Relaxed point defects in SiO2 (P212121)

Each is one defect in a periodic cell, named by the atoms that it adds and removes. Nearby atoms may have rearranged, and its site needn't be the most stable one. Unless it was free, the lattice is the bulk crystal's, which may come from another functional.

One interstitial F atom (FO96Si48, charge -1), loosely relaxed in r2SCAN:
145
Lattice="4.9287 -8.3001 0 -4.9287 -8.3001 0 0 0 -26.3962" pbc="T T T"
O 1.178 -5.591 -26.186
O 1.172 -14.076 -26.097
O -2.682 -10.257 -25.972
O 2.288 -10.138 -25.974
O 0.643 -8.111 -25.805
O -4.369 -8.275 -25.731
Si 0.039 -6.63 -25.68
Si 0.712 -1.562 -25.655
Si 0.774 -9.701 -25.614
Si 0.027 -15.065 -25.476
O -0.411 -6.253 -24.186
O 0.303 -2.126 -24.209
O 0.425 -10.074 -24.102
O -0.319 -14.769 -23.968
O 0.443 -12.549 -23.328
Si 0.749 -11.052 -22.836
O 0.701 -4.301 -22.802
Si 0.772 -2.698 -22.775
Si 0.111 -5.793 -22.721
Si 0.229 -14.001 -22.51
O -2.646 -10.544 -22.467
O 2.295 -10.817 -22.405
O -3.507 -6.856 -22.293
O 1.28 -6.801 -22.27
O -1.195 -14.25 -21.702
O -1.12 -5.823 -21.679
O -0.174 -10.543 -21.607
O -0.178 -2.116 -21.612
O -1.592 -8.368 -21.383
Si 3.206 -10.075 -21.304
Si -1.647 -9.967 -21.336
O 3.014 -8.485 -21.321
Si -2.27 -6.901 -21.272
Si 2.563 -6.942 -21.295
F 0.855 -13.173 -21.107
O -2.13 -10.444 -19.87
O 2.894 -10.614 -19.819
O 2.077 -6.596 -19.78
O -2.64 -6.715 -19.702
O 1.898 -4.251 -18.557
Si -2.575 -11.014 -18.452
O 1.968 -12.669 -18.431
Si 2.399 -11.132 -18.401
Si -3.12 -5.962 -18.38
Si 1.752 -5.848 -18.412
O 0.272 -14.609 -18.011
O 0.234 -6.166 -17.951
O 1.156 -10.217 -17.914
O -3.806 -10.115 -17.899
O -1.353 -10.916 -17.387
O -1.327 -2.677 -17.316
O 2.71 -6.397 -17.22
O -2.232 -6.523 -17.13
Si -0.72 -15.174 -16.884
Si -0.09 -10.027 -16.924
O -0.493 -8.476 -16.864
Si -0.121 -1.698 -16.89
O 4.276 -8.482 -16.823
Si -0.691 -6.882 -16.848
O -0.331 -14.597 -15.416
O 0.359 -10.514 -15.442
O -0.297 -6.34 -15.37
O 0.394 -2.142 -15.414
Si -0.739 -14.045 -13.966
Si -0.083 -10.935 -13.96
Si -0.718 -5.732 -13.951
O -0.57 -4.132 -13.953
O -0.628 -12.443 -13.924
Si -0.063 -2.611 -13.95
O 2.673 -6.153 -13.594
O -2.249 -6.097 -13.597
O 3.664 -9.952 -13.439
O -1.257 -9.942 -13.447
O 1.197 -10.827 -12.973
O 1.2 -2.496 -12.945
O 0.21 -14.685 -12.822
O 0.202 -6.373 -12.784
Si 2.391 -9.871 -12.456
Si -2.521 -9.844 -12.453
Si -3.191 -6.729 -12.456
O 1.866 -8.357 -12.38
O -3.026 -8.325 -12.39
Si 1.727 -6.759 -12.441
O 2.861 -10.359 -10.988
O -2.051 -10.323 -10.983
O -2.808 -6.103 -11.018
O 2.117 -6.143 -11
O 1.865 -12.286 -9.487
Si -2.509 -10.776 -9.507
Si 2.415 -10.78 -9.5
Si -3.207 -5.583 -9.549
Si 1.725 -5.584 -9.544
O 1.886 -3.988 -9.522
O 0.193 -14.285 -9.231
O 0.195 -5.951 -9.19
O -3.701 -9.805 -9.005
O 1.23 -9.795 -9.01
O -1.23 -10.683 -8.526
O -1.232 -2.377 -8.522
O -2.271 -6.255 -8.419
O 2.662 -6.255 -8.415
Si -0.733 -14.9 -8.059
Si -0.046 -9.704 -8.021
O -0.585 -8.196 -8.027
O 4.35 -8.196 -7.999
Si -0.741 -6.6 -8.043
Si -0.043 -1.407 -8.009
O -0.356 -14.251 -6.648
O -0.384 -6.005 -6.6
O 0.391 -10.125 -6.544
O 0.403 -1.834 -6.533
Si 0.057 -13.83 -5.151
O 0.606 -12.323 -5.156
O 0.572 -4.039 -5.161
Si 0.758 -10.728 -5.1
Si 0.038 -5.551 -5.114
Si 0.754 -2.447 -5.088
O 2.289 -10.366 -4.759
O -2.645 -10.404 -4.722
O -3.697 -6.519 -4.657
O 1.227 -6.506 -4.59
O -1.238 -13.904 -4.196
O -1.248 -5.628 -4.144
O -0.181 -10.078 -3.967
O -0.184 -1.801 -3.952
O -1.886 -8.111 -3.66
O 3.095 -8.093 -3.703
Si -1.709 -9.706 -3.597
Si 3.219 -9.69 -3.618
Si -2.441 -6.605 -3.637
Si 2.534 -6.591 -3.636
O 2.8 -10.207 -2.165
O -2.944 -6.153 -2.184
O -2.07 -10.237 -2.135
O 2.135 -6.164 -2.147
O -1.797 -12.448 -0.794
O -2.042 -4.117 -0.8
Si -1.686 -10.852 -0.683
Si 3.171 -10.842 -0.72
Si -2.514 -5.649 -0.697
Si 2.537 -5.635 -0.661
O -0.204 -2.273 -0.398
O -0.181 -10.446 -0.297
O -1.258 -6.553 -0.244
O 3.635 -6.616 -0.033

One interstitial F atom (FO96Si48, charge +1), loosely relaxed in r2SCAN:
145
Lattice="4.9287 -8.3001 0 -4.9287 -8.3001 0 0 0 -26.3962" pbc="T T T"
O 2.006 -10.718 -26.14
O -3.267 -5.63 -26.11
O -2.967 -9.838 -25.956
O 1.557 -6.045 -25.949
Si 0.273 -14.65 -25.72
O -4.316 -7.934 -25.702
Si 0.625 -10.077 -25.645
O 0.706 -8.472 -25.572
Si 0.252 -6.934 -25.6
Si 0.317 -1.258 -25.455
F 3.912 -9.109 -24.564
O -0.254 -14.144 -24.289
O 0.663 -2.388 -24.257
O 0.276 -10.676 -24.19
O -0.337 -6.474 -24.172
Si 0.036 -14.014 -22.705
Si 0.76 -10.978 -22.686
Si 0.016 -6.002 -22.672
O 0.508 -4.47 -22.667
Si 0.837 -2.907 -22.726
O 2.293 -10.537 -22.47
O 0.617 -12.551 -22.378
O -2.567 -10.961 -22.265
O -3.792 -6.819 -22.299
O 1.189 -6.949 -22.096
O -1.328 -14.215 -21.877
O -1.299 -6.111 -21.75
O -0.132 -2.074 -21.742
O -0.153 -10.154 -21.638
Si 3.282 -9.988 -21.321
O -2.173 -8.546 -21.263
Si -2.56 -6.996 -21.269
Si -1.705 -10.071 -21.216
O 3.184 -8.396 -21.16
Si 2.538 -6.928 -21.209
O 2.934 -10.675 -19.912
O -3.006 -6.544 -19.8
O -1.879 -10.651 -19.736
O 2.186 -6.447 -19.718
O 2.061 -12.633 -18.414
Si 2.542 -11.109 -18.415
Si -2.384 -11.076 -18.274
Si -3.193 -5.897 -18.344
Si 1.768 -5.851 -18.289
O 1.941 -4.257 -18.314
O 0.225 -6.188 -17.963
O 0.204 -14.383 -17.878
O 1.342 -10.171 -17.877
O -3.545 -10.064 -17.793
O -1.091 -2.682 -17.461
O -1.118 -11.024 -17.27
O -2.25 -6.634 -17.26
O 2.67 -6.5 -17.117
O 4.397 -8.465 -17.033
Si 0.089 -10.022 -16.87
O -0.451 -8.514 -16.938
Si -0.713 -6.933 -16.877
Si 0.033 -1.659 -16.916
Si -0.721 -15.186 -16.828
O 0.573 -10.389 -15.375
O -0.409 -6.402 -15.388
O 0.381 -2.024 -15.389
O -0.335 -14.797 -15.317
O -0.417 -12.475 -14.104
O -0.592 -4.116 -14.123
Si 0.034 -10.944 -13.957
Si -0.756 -5.707 -13.977
Si -0.054 -2.614 -13.954
Si -0.689 -14.047 -13.937
O 2.687 -5.972 -13.567
O -1.223 -10.046 -13.488
O -2.274 -6.034 -13.544
O 3.711 -9.99 -13.332
O 1.241 -2.594 -12.988
O 1.236 -10.839 -12.884
O 0.211 -6.277 -12.819
O 0.202 -14.672 -12.746
O -3.031 -8.378 -12.596
O 1.861 -8.299 -12.621
Si -2.505 -9.893 -12.523
Si -3.196 -6.787 -12.452
Si 1.729 -6.704 -12.495
Si 2.391 -9.802 -12.43
O -2.069 -10.273 -11.017
O -2.808 -6.342 -10.953
O 2.125 -6.256 -10.999
O 2.757 -10.074 -10.885
O 1.961 -12.312 -9.76
O 1.755 -3.991 -9.724
Si -2.608 -10.794 -9.587
Si -3.19 -5.593 -9.577
Si 1.688 -5.592 -9.599
Si 2.359 -10.78 -9.491
O 0.177 -6.028 -9.252
O 0.198 -14.168 -9.191
O -3.798 -9.823 -9.093
O 1.119 -9.994 -8.832
O -1.385 -10.774 -8.533
O -1.294 -2.405 -8.502
O -2.274 -6.165 -8.377
O 2.652 -6.104 -8.412
O -0.722 -8.26 -8.159
O 4.247 -8.163 -8.203
Si -0.765 -14.861 -8.095
Si -0.762 -6.655 -8.099
Si -0.124 -1.365 -8.09
Si -0.232 -9.78 -7.985
O -0.292 -6.147 -6.657
O -0.375 -14.398 -6.61
O 0.341 -1.661 -6.583
O 0.026 -10.086 -6.431
O 0.514 -3.989 -5.388
O 0.603 -12.365 -5.253
Si 0.063 -13.877 -5.158
Si 0.059 -5.521 -5.224
Si 0.638 -2.398 -5.188
Si 0.583 -10.765 -5.085
O 2.082 -10.246 -4.811
O -2.788 -10.364 -4.719
O -3.692 -6.532 -4.598
O 1.245 -6.407 -4.586
O -1.244 -5.566 -4.27
O -1.199 -13.923 -4.15
O -0.353 -1.844 -4.045
O -0.346 -10.329 -3.831
O -1.743 -8.104 -3.826
Si 3.077 -9.693 -3.668
Si -2.344 -6.613 -3.724
Si -1.816 -9.697 -3.625
O 2.994 -8.088 -3.577
Si 2.521 -6.553 -3.619
O 2.683 -10.328 -2.241
O -2.684 -6.256 -2.186
O -2.348 -10.015 -2.128
O 2.097 -6.058 -2.139
O -1.467 -4.225 -0.985
Si 3.167 -10.942 -0.831
Si -2.069 -5.706 -0.803
O -2.482 -12.199 -0.682
Si -2.078 -10.644 -0.672
Si 2.551 -5.509 -0.697
O -0.865 -14.305 -0.413
O -0.402 -1.935 -0.352
O -0.528 -10.499 -0.292
O -0.905 -6.716 -0.312

One interstitial F atom (FO96Si48, atomic moments summing to 0.9 μB), loosely relaxed in r2SCAN:
145
Lattice="4.9287 -8.3001 0 -4.9287 -8.3001 0 0 0 -26.3962" pbc="T T T"
O 1.999 -10.722 -26.145
O -3.277 -5.604 -26.112
O -2.975 -9.842 -25.959
O 1.551 -6.054 -25.947
Si 0.278 -14.658 -25.725
O -4.297 -7.934 -25.716
Si 0.619 -10.084 -25.644
O 0.69 -8.48 -25.575
Si 0.247 -6.938 -25.602
Si 0.295 -1.239 -25.449
F 3.889 -9.105 -24.561
O -0.255 -14.152 -24.293
O 0.67 -2.38 -24.272
O 0.274 -10.681 -24.188
O -0.34 -6.482 -24.17
Si 0.037 -14.019 -22.713
Si 0.758 -10.984 -22.684
Si 0.019 -5.996 -22.675
O 0.51 -4.465 -22.683
Si 0.839 -2.899 -22.741
O 2.289 -10.54 -22.466
O 0.622 -12.559 -22.381
O -2.568 -10.956 -22.271
O -3.789 -6.821 -22.299
O 1.19 -6.944 -22.097
O -1.324 -14.215 -21.879
O -1.297 -6.106 -21.751
O -0.132 -2.074 -21.751
O -0.156 -10.16 -21.638
Si 3.286 -9.99 -21.325
O -2.169 -8.546 -21.263
Si -2.555 -6.996 -21.273
Si -1.708 -10.074 -21.22
O 3.182 -8.398 -21.165
Si 2.541 -6.928 -21.214
O 2.936 -10.674 -19.913
O -3.002 -6.543 -19.802
O -1.879 -10.65 -19.737
O 2.19 -6.447 -19.722
O 2.064 -12.631 -18.414
Si 2.545 -11.106 -18.418
Si -2.381 -11.074 -18.276
Si -3.189 -5.896 -18.346
Si 1.771 -5.851 -18.292
O 1.944 -4.257 -18.31
O 0.229 -6.191 -17.963
O 0.208 -14.383 -17.878
O 1.343 -10.169 -17.878
O -3.543 -10.062 -17.795
O -1.091 -2.682 -17.458
O -1.117 -11.025 -17.269
O -2.246 -6.633 -17.262
O 2.673 -6.501 -17.12
O 4.398 -8.466 -17.036
Si 0.092 -10.023 -16.869
O -0.451 -8.515 -16.936
Si -0.709 -6.934 -16.875
Si 0.036 -1.661 -16.916
Si -0.717 -15.187 -16.828
O 0.577 -10.392 -15.374
O -0.408 -6.402 -15.385
O 0.388 -2.024 -15.388
O -0.334 -14.8 -15.315
O -0.411 -12.477 -14.1
O -0.588 -4.114 -14.12
Si 0.036 -10.945 -13.956
Si -0.755 -5.705 -13.975
Si -0.053 -2.611 -13.954
Si -0.689 -14.048 -13.936
O 2.688 -5.971 -13.563
O -1.221 -10.045 -13.489
O -2.272 -6.032 -13.538
O 3.712 -9.984 -13.337
O 1.242 -2.592 -12.986
O 1.239 -10.838 -12.884
O 0.214 -6.275 -12.818
O 0.204 -14.676 -12.746
O -3.029 -8.378 -12.597
O 1.857 -8.3 -12.623
Si -2.502 -9.893 -12.521
Si 1.732 -6.704 -12.491
Si 2.394 -9.8 -12.43
Si -3.193 -6.787 -12.448
O -2.065 -10.275 -11.016
O 2.126 -6.257 -10.995
O 2.762 -10.074 -10.885
O -2.811 -6.344 -10.947
O 1.967 -12.312 -9.757
O 1.755 -3.99 -9.718
Si -2.608 -10.793 -9.586
Si -3.19 -5.591 -9.573
Si 1.687 -5.59 -9.596
Si 2.361 -10.778 -9.491
O 0.198 -14.162 -9.183
O 0.176 -6.026 -9.248
O -3.794 -9.815 -9.096
O 1.122 -9.989 -8.834
O -1.383 -10.774 -8.533
O -1.291 -2.403 -8.502
O -2.275 -6.166 -8.372
O 2.651 -6.103 -8.409
O -0.726 -8.262 -8.158
O 4.246 -8.162 -8.201
Si -0.765 -14.861 -8.092
Si -0.763 -6.657 -8.098
Si -0.121 -1.363 -8.092
Si -0.23 -9.779 -7.988
O -0.294 -6.152 -6.653
O -0.38 -14.402 -6.604
O 0.345 -1.661 -6.585
O 0.026 -10.085 -6.432
O 0.511 -3.99 -5.39
O 0.6 -12.364 -5.253
Si 0.062 -13.877 -5.154
Si 0.06 -5.523 -5.223
Si 0.638 -2.399 -5.19
Si 0.578 -10.764 -5.085
O 2.078 -10.246 -4.811
O -2.79 -10.366 -4.715
O -3.69 -6.529 -4.596
O 1.248 -6.405 -4.586
O -1.24 -5.567 -4.265
O -1.197 -13.922 -4.142
O -0.356 -1.846 -4.049
O -0.35 -10.33 -3.831
O -1.744 -8.104 -3.831
Si 3.075 -9.694 -3.668
Si -2.343 -6.613 -3.718
Si -1.82 -9.697 -3.619
O 2.998 -8.089 -3.584
Si 2.522 -6.554 -3.614
O 2.68 -10.326 -2.243
O -2.684 -6.255 -2.183
O -2.347 -10.009 -2.124
O 2.094 -6.069 -2.135
O -1.463 -4.221 -0.989
Si 3.166 -10.94 -0.831
Si -2.077 -5.698 -0.795
O -2.494 -12.208 -0.68
Si -2.083 -10.66 -0.678
Si 2.547 -5.515 -0.692
O -0.869 -14.307 -0.411
O -0.41 -1.925 -0.352
O -0.536 -10.516 -0.285
O -0.915 -6.712 -0.307
